Relaxed structures: Pm-3m Ti3AlN(100) on I4/mmm WSi2(001)

5 cells of Ti3AlN(100) on 8 of WSi2(001), with [02-1] along [110]; the film is strained by −1.4% and −1.4% in the plane and +1.7% along its normal. The learned potential PET-MAD placed the film on the substrate, for up to three pairs of terminations. DFT then relaxed up to 6 Å on each side of the interface, with the rest of the substrate held and the rest of the film rigid, and the same atoms of each slab alone.

The interface (15 Al, 15 N, 48 Si, 45 Ti and 24 W atoms), relaxed in r2SCAN+rVV10:
147
Lattice="6.4072 6.4072 0 -6.4072 6.4072 0 0 0 35.84" pbc="T T F"
Si -1.596 1.6 6.558
Si -4.8 4.804 6.558
Si -1.596 4.804 6.558
Si 1.607 4.804 6.558
Si -4.8 8.007 6.558
Si -1.596 8.007 6.558
Si 1.607 8.007 6.558
Si -1.596 11.211 6.558
W -3.201 3.203 7.835
W 0.003 3.203 7.835
W -6.405 6.407 7.835
W -3.201 6.407 7.835
W 0.003 6.407 7.835
W 3.206 6.407 7.835
W -3.201 9.61 7.835
W 0.003 9.61 7.835
Si -1.598 1.6 9.085
Si -4.802 4.804 9.085
Si -1.598 4.804 9.085
Si 1.605 4.804 9.085
Si -4.802 8.007 9.085
Si -1.598 8.007 9.085
Si 1.605 8.007 9.085
Si -1.598 11.211 9.085
Si -3.202 3.203 10.39
Si 0.001 3.203 10.39
Si -6.406 6.406 10.39
Si -3.202 6.406 10.39
Si 0.001 6.406 10.39
Si 3.205 6.406 10.39
Si -3.202 9.61 10.39
Si 0.001 9.61 10.39
W -1.602 1.602 11.68
W 1.602 1.602 11.68
W -4.805 4.805 11.68
W -1.602 4.805 11.68
W 1.602 4.805 11.68
W 4.805 4.805 11.68
W -1.602 8.009 11.68
W 1.602 8.009 11.68
Si -3.193 3.208 12.99
Si 0 3.204 12.998
Si 3.194 3.2 12.99
Si -3.204 6.407 12.981
Si -0.004 6.417 12.99
Si 3.204 6.407 12.969
Si 0 9.611 12.998
Si 0.004 12.805 12.99
Si -1.552 1.589 14.294
Si 1.584 1.62 14.313
Si -1.581 4.787 14.313
Si 1.554 4.818 14.294
Si -1.583 8.029 14.313
Si 1.616 8.058 14.294
Si -1.614 11.164 14.294
Si 1.585 11.193 14.313
W 3.205 6.407 15.524
W -3.174 3.196 15.571
W 0.001 3.204 15.647
W 3.177 3.211 15.571
W -3.202 6.407 15.566
W 0.008 6.436 15.568
W 0.002 9.611 15.647
W -0.005 12.786 15.568
Si 1.73 4.853 16.81
Si 4.761 4.936 16.809
Si 1.649 7.878 16.809
Si 4.68 7.961 16.81
Si -4.598 4.752 16.856
Si -1.544 5.013 16.857
Si -4.86 7.801 16.857
Si -1.807 8.062 16.857
Al -3.202 6.407 18.535
Ti 1.769 2.966 18.672
Ti -1.766 3.442 18.672
Ti 3.205 6.408 18.687
Ti -0.235 7.842 18.672
Ti 0.239 11.379 18.672
Al -0.45 1.156 18.826
Al 0.453 5.252 18.826
Al 2.051 9.163 18.819
Al -2.048 10.059 18.819
Ti -3.82 4.533 20.723
Ti -1.329 5.791 20.723
Ti -5.075 7.024 20.724
Ti -2.585 8.281 20.723
N 1.913 2.55 20.771
Ti 0.002 3.204 20.82
N -1.909 3.858 20.771
N 3.205 6.407 20.8
N -0.652 7.7 20.771
Ti 0.001 9.611 20.819
N 0.655 11.521 20.771
Ti 2.598 4.469 20.863
Ti 5.142 5.8 20.863
Ti 1.268 7.015 20.863
Ti 3.813 8.346 20.863
Al -0.626 1.285 22.905
Ti 1.957 2.507 22.897
Ti -1.954 3.901 22.897
Al 0.629 5.123 22.905
Al -3.202 6.408 22.884
Ti 3.205 6.407 22.924
Ti -0.695 7.655 22.897
Al 1.92 8.984 22.906
Al -1.917 10.239 22.906
Ti 0.698 11.566 22.897
N 1.924 2.563 25.002
Ti 0.001 3.204 25.013
N -1.92 3.845 25.002
Ti -3.843 4.486 25.013
Ti 2.566 4.486 25.013
Ti -1.279 5.767 25.013
Ti 5.127 5.767 25.013
N 3.205 6.408 25.002
Ti -5.123 7.049 25.013
Ti 1.282 7.049 25.013
N -0.639 7.689 25.002
Ti -2.562 8.33 25.013
Ti 3.847 8.33 25.013
Ti 0.003 9.612 25.013
N 0.642 11.534 25.002
Al -0.636 1.285 27.097
Ti 1.927 2.566 27.092
Ti -1.917 3.848 27.092
Al 0.645 5.13 27.097
Al -3.199 6.411 27.097
Ti 3.208 6.41 27.092
Ti -0.636 7.692 27.092
Al 1.927 8.974 27.097
Al -1.917 10.256 27.097
Ti 0.646 11.536 27.092
Ti 0.005 3.208 28.989
Ti -3.839 4.489 28.989
Ti 2.565 4.486 28.987
Ti -1.279 5.767 28.987
Ti 5.131 5.77 28.989
Ti -5.124 7.049 28.987
Ti 1.286 7.052 28.989
Ti -2.558 8.333 28.989
Ti 3.846 8.33 28.987
Ti 0.002 9.612 28.987
N 1.927 2.563 29.328
N -1.917 3.844 29.328
N 3.208 6.407 29.328
N -0.636 7.689 29.328
N 0.645 11.533 29.328

The strained slab of Pm-3m Ti3AlN(100) alone (15 Al, 15 N and 45 Ti atoms), relaxed in r2SCAN+rVV10:
75
Lattice="6.4072 6.4072 0 -6.4072 6.4072 0 0 0 24" pbc="T T F"
Al -0.641 1.281 6.735
Ti 1.922 2.562 6.726
Ti -1.922 3.844 6.726
Al 0.641 5.125 6.735
Al -3.204 6.406 6.735
Ti 3.204 6.407 6.726
Ti -0.641 7.688 6.726
Al 1.922 8.969 6.735
Al -1.922 10.251 6.735
Ti 0.641 11.532 6.726
N 1.922 2.562 8.752
Ti 0 3.203 8.792
N -1.922 3.843 8.752
Ti -3.844 4.484 8.791
Ti 2.563 4.484 8.791
Ti -1.281 5.766 8.791
Ti 5.126 5.766 8.792
N 3.204 6.406 8.752
Ti -5.126 7.047 8.792
Ti 1.282 7.047 8.791
N -0.641 7.688 8.752
Ti -2.563 8.329 8.791
Ti 3.844 8.328 8.792
Ti 0 9.61 8.791
N 0.641 11.532 8.752
Al -0.64 1.281 10.844
Ti 1.923 2.562 10.844
Ti -1.922 3.844 10.844
Al 0.641 5.125 10.844
Al -3.203 6.406 10.844
Ti 3.204 6.406 10.844
Ti -0.64 7.688 10.844
Al 1.923 8.969 10.844
Al -1.922 10.251 10.844
Ti 0.641 11.532 10.844
N 1.923 2.562 12.932
Ti 0 3.203 12.943
N -1.921 3.843 12.932
Ti -3.844 4.484 12.943
Ti 2.564 4.484 12.943
Ti -1.28 5.766 12.943
Ti 5.126 5.766 12.943
N 3.204 6.406 12.932
Ti -5.124 7.047 12.943
Ti 1.281 7.047 12.943
N -0.64 7.688 12.932
Ti -2.563 8.329 12.943
Ti 3.846 8.329 12.943
Ti 0.002 9.61 12.943
N 0.641 11.532 12.932
Al -0.637 1.284 15.027
Ti 1.926 2.564 15.022
Ti -1.918 3.846 15.022
Al 0.644 5.128 15.027
Al -3.2 6.41 15.027
Ti 3.208 6.409 15.022
Ti -0.637 7.69 15.022
Al 1.926 8.972 15.027
Al -1.918 10.254 15.027
Ti 0.645 11.535 15.022
Ti 0.004 3.206 16.919
Ti -3.84 4.487 16.919
Ti 2.564 4.484 16.917
Ti -1.28 5.766 16.917
Ti 5.13 5.769 16.919
Ti -5.125 7.047 16.917
Ti 1.285 7.05 16.919
Ti -2.559 8.332 16.919
Ti 3.845 8.329 16.917
Ti 0.001 9.61 16.917
N 1.926 2.561 17.258
N -1.918 3.843 17.258
N 3.207 6.406 17.258
N -0.637 7.687 17.258
N 0.645 11.531 17.258

The interface (15 Al, 15 N, 48 Si, 45 Ti and 24 W atoms), relaxed in r2SCAN+rVV10:
147
Lattice="6.4072 6.4072 0 -6.4072 6.4072 0 0 0 35.84" pbc="T T F"
Si -1.596 1.6 6.512
Si -4.8 4.804 6.512
Si -1.596 4.804 6.512
Si 1.607 4.804 6.512
Si -4.8 8.007 6.512
Si -1.596 8.007 6.512
Si 1.607 8.007 6.512
Si -1.596 11.211 6.512
W -3.201 3.203 7.789
W 0.003 3.203 7.789
W -6.405 6.407 7.789
W -3.201 6.407 7.789
W 0.003 6.407 7.789
W 3.206 6.407 7.789
W -3.201 9.61 7.789
W 0.003 9.61 7.789
Si -1.598 1.6 9.039
Si -4.802 4.804 9.039
Si -1.598 4.804 9.039
Si 1.605 4.804 9.039
Si -4.802 8.007 9.039
Si -1.598 8.007 9.039
Si 1.605 8.007 9.039
Si -1.598 11.211 9.039
Si -3.202 3.203 10.344
Si 0.001 3.203 10.344
Si -6.406 6.406 10.344
Si -3.202 6.406 10.344
Si 0.001 6.406 10.344
Si 3.205 6.406 10.344
Si -3.202 9.61 10.344
Si 0.001 9.61 10.344
W -1.602 1.602 11.634
W 1.602 1.602 11.634
W -4.805 4.805 11.634
W -1.602 4.805 11.634
W 1.602 4.805 11.634
W 4.805 4.805 11.634
W -1.602 8.009 11.634
W 1.602 8.009 11.634
Si -3.2 3.21 12.919
Si -0.013 3.206 12.947
Si 3.198 3.204 12.919
Si -3.208 6.411 12.947
Si 0.004 6.405 12.946
Si 3.197 6.396 12.921
Si 6.4 6.404 12.943
Si 0.003 9.61 12.922
Si 1.59 7.992 14.222
Si -1.586 11.211 14.22
Si 1.556 1.601 14.261
Si 1.542 4.788 14.275
Si -4.799 4.858 14.268
Si -1.576 4.851 14.282
Si -1.593 7.963 14.263
Si 4.815 7.973 14.261
W -3.149 3.249 15.491
W -0.009 3.207 15.527
W 3.146 6.352 15.455
W -3.202 9.597 15.463
W 0.071 9.602 15.472
W -3.261 6.433 15.618
W -0.011 6.418 15.594
W 6.33 6.378 15.68
Si 1.569 1.649 16.748
Si 1.848 8.074 16.716
Si -1.68 11.133 16.688
Si 4.534 7.92 16.793
Si -1.562 8.3 16.778
Si -1.763 4.903 16.856
Si 1.643 10.934 16.889
Si 1.719 4.509 16.969
Ti -2.877 3.258 18.646
Ti -4.488 6.347 18.648
Ti 2.369 6.414 18.615
Ti 0.452 8.665 18.652
Ti -2.71 9.918 18.718
N 1.666 10.61 18.724
Ti -0.132 4.77 18.757
Ti -1.78 6.923 18.75
Ti -0.371 11.225 18.783
Ti 1.105 2.455 19.082
N -0.869 2.913 19.11
N 4.119 5.565 19.127
N 0.283 6.735 19.087
Ti 5.091 7.358 19.135
N -3.437 8.038 19.142
Ti 1.615 10.568 20.89
Al 2.926 8.059 21.008
Ti -0.951 3.072 21.118
Al 1.645 4.221 21.139
Ti 4.174 5.374 21.103
Al -2.229 5.475 21.091
Ti 0.328 6.739 21.064
Al -5.98 6.762 21.079
Ti -3.342 8.068 21.116
Al -0.886 9.359 21.053
Ti 1.011 2.311 23.12
Ti -2.854 3.559 23.113
Ti -4.138 6.129 23.107
Ti 2.302 6.139 23.118
Ti 4.871 7.41 23.053
Ti 1.018 8.703 23.098
N 1.658 10.616 23.102
Ti -0.252 11.235 23.116
N -0.921 2.932 23.196
Ti -0.282 4.866 23.181
N 4.231 5.495 23.188
N 0.379 6.786 23.166
Ti -1.551 7.401 23.153
N -3.48 8.05 23.193
Ti -2.805 9.969 23.179
Al 1.651 4.21 25.23
Al -2.194 5.492 25.23
Al -6.038 6.773 25.23
Al 2.932 8.055 25.23
Al -0.912 9.336 25.23
Ti -0.909 2.926 25.255
Ti 4.217 5.489 25.255
Ti 0.372 6.77 25.255
Ti -3.472 8.051 25.255
Ti 1.654 10.614 25.255
Ti 1.006 2.286 27.329
N -0.915 2.929 27.331
Ti -2.839 3.567 27.329
Ti -0.271 4.849 27.328
N 4.211 5.491 27.331
Ti -4.115 6.131 27.328
Ti 2.287 6.13 27.329
N 0.366 6.773 27.331
Ti -1.557 7.411 27.329
Ti 4.855 7.412 27.328
N -3.478 8.054 27.331
Ti 1.01 8.693 27.328
Ti -2.834 9.975 27.328
N 1.648 10.617 27.331
Ti -0.276 11.256 27.329
Al 1.651 4.209 29.32
Al -2.193 5.491 29.32
Al -6.038 6.772 29.32
Al 2.933 8.053 29.32
Al -0.912 9.335 29.32
Ti -0.913 2.925 29.37
Ti 4.212 5.488 29.37
Ti 0.368 6.77 29.37
Ti -3.476 8.051 29.37
Ti 1.649 10.614 29.37

The strained slab of Pm-3m Ti3AlN(100) alone (15 Al, 15 N and 45 Ti atoms), relaxed in r2SCAN+rVV10:
75
Lattice="6.4072 6.4072 0 -6.4072 6.4072 0 0 0 24" pbc="T T F"
N -0.974 2.901 6.718
N 4.153 5.463 6.718
N 0.308 6.745 6.719
N -3.536 8.026 6.719
N 1.59 10.589 6.719
Ti 0.949 2.26 7.034
Ti -2.895 3.542 7.037
Ti 3.511 3.541 7.035
Ti -0.333 4.823 7.035
Ti -4.178 6.105 7.035
Ti 2.231 6.105 7.035
Ti -1.614 7.386 7.038
Ti 4.793 7.386 7.035
Ti 0.949 8.667 7.037
Ti -0.332 11.23 7.036
Al 0.307 0.338 8.936
Al 1.589 4.183 8.936
Al -2.255 5.464 8.937
Al 2.871 8.027 8.937
Al -0.974 9.308 8.937
Ti -0.971 2.901 8.955
Ti 4.152 5.464 8.955
Ti 0.31 6.744 8.956
Ti -3.539 8.027 8.956
Ti 1.589 10.591 8.956
Ti 0.949 2.262 11.045
N -0.974 2.902 11.044
Ti -2.896 3.543 11.043
Ti 3.512 3.542 11.043
Ti -0.332 4.823 11.044
N 4.152 5.464 11.044
Ti -4.177 6.105 11.044
Ti 2.23 6.104 11.044
N 0.307 6.746 11.044
Ti -1.614 7.387 11.042
Ti 4.795 7.386 11.044
N -3.537 8.028 11.044
Ti 0.951 8.667 11.043
N 1.589 10.59 11.044
Ti -0.333 11.23 11.043
Al 0.307 0.34 13.116
Ti -0.972 2.9 13.141
Al 1.588 4.184 13.116
Al -2.256 5.466 13.116
Ti 4.154 5.463 13.141
Ti 0.31 6.744 13.141
Ti -3.534 8.025 13.141
Al 2.87 8.028 13.116
Al -0.975 9.31 13.116
Ti 1.591 10.588 13.141
Ti 0.943 2.26 15.215
N -0.977 2.903 15.218
Ti -2.901 3.541 15.215
Ti 3.511 3.542 15.214
Ti -0.333 4.823 15.214
N 4.148 5.465 15.218
Ti -4.178 6.105 15.214
Ti 2.224 6.104 15.215
N 0.304 6.747 15.218
Ti -1.62 7.385 15.215
Ti 4.792 7.386 15.214
N -3.54 8.028 15.218
Ti 0.948 8.667 15.214
N 1.585 10.591 15.218
Ti -0.338 11.23 15.215
Al 0.307 0.339 17.206
Al 1.589 4.183 17.206
Al -2.256 5.465 17.206
Al 2.87 8.027 17.206
Al -0.974 9.309 17.206
Ti -0.976 2.899 17.256
Ti 4.15 5.462 17.256
Ti 0.305 6.744 17.256
Ti -3.539 8.025 17.256
Ti 1.587 10.588 17.256
